Relaxed point defects in PrMg5 (P6/mmm)

Each is one defect in a periodic cell, named by the atoms that it adds and removes. Nearby atoms may have rearranged, and its site needn't be the most stable one. Unless it was free, the lattice is the bulk crystal's, which may come from another functional.

One interstitial Ne atom (Mg60NePr12), relaxed in r2SCAN with the lattice free:
73
Lattice="10.2818 0.0011 -0.0032 5.1399 -8.9066 0.006 -0.0048 -0.0174 -20.42" pbc="T T T"
Mg 7.697 -7.406 -19.357
Mg 12.838 -7.387 -18.654
Mg 5.145 -5.934 -18.686
Mg 10.248 -5.933 -18.69
Mg 5.11 -2.963 -18.657
Mg 10.285 -2.963 -18.659
Mg 2.557 -1.446 -18.689
Mg 7.697 -1.469 -18.644
Ne 7.692 -7.402 -17.01
Mg 2.557 -4.442 -17.011
Mg 7.698 -4.342 -17.015
Mg 5.208 -0.037 -17.016
Mg 10.183 -0.039 -17.015
Mg 12.836 -7.393 -15.366
Mg 5.108 -2.971 -15.371
Mg 10.284 -2.97 -15.372
Mg 7.696 -1.475 -15.387
Mg 5.143 -5.941 -15.331
Mg 10.247 -5.94 -15.337
Mg 2.555 -1.453 -15.342
Mg 7.696 -7.413 -14.664
Pr 2.556 -4.442 -13.597
Pr 7.697 -4.365 -13.571
Pr 5.193 -0.031 -13.575
Pr 10.201 -0.031 -13.574
Mg 5.144 -5.938 -11.908
Mg 10.249 -5.937 -11.913
Mg 2.557 -1.453 -11.906
Mg 12.838 -7.388 -11.79
Mg 5.108 -2.97 -11.786
Mg 10.289 -2.971 -11.786
Mg 7.698 -1.473 -11.77
Mg 7.698 -7.411 -11.576
Mg 5.135 -8.91 -10.171
Mg 10.276 -8.908 -10.173
Mg 2.567 -4.454 -10.2
Mg 7.708 -4.449 -10.177
Mg 5.153 -5.953 -8.611
Mg 10.279 -5.952 -8.615
Mg 2.575 -1.489 -8.605
Mg 12.857 -7.434 -8.541
Mg 5.145 -2.98 -8.535
Mg 10.288 -2.979 -8.534
Mg 7.717 -1.497 -8.543
Mg 7.717 -7.437 -8.446
Pr 2.576 -4.468 -6.801
Pr 7.717 -4.455 -6.803
Pr 5.158 -0.012 -6.805
Pr 10.277 -0.011 -6.806
Mg 7.718 -7.433 -5.153
Mg 12.858 -7.43 -5.061
Mg 5.147 -2.977 -5.072
Mg 10.289 -2.977 -5.073
Mg 7.718 -1.494 -5.067
Mg 5.155 -5.95 -4.989
Mg 10.28 -5.949 -4.99
Mg 2.577 -1.486 -5
Mg 5.138 -8.9 -3.423
Mg 10.279 -8.897 -3.426
Mg 2.569 -4.443 -3.402
Mg 7.711 -4.437 -3.429
Mg 7.701 -7.393 -2.022
Mg 12.842 -7.37 -1.813
Mg 5.111 -2.952 -1.822
Mg 10.293 -2.952 -1.822
Mg 7.702 -1.455 -1.84
Mg 5.148 -5.919 -1.694
Mg 10.253 -5.919 -1.693
Mg 2.56 -1.434 -1.7
Pr 2.562 -4.422 -0.006
Pr 7.701 -4.343 -0.036
Pr 5.199 -0.01 -0.038
Pr 10.206 -0.008 -0.038
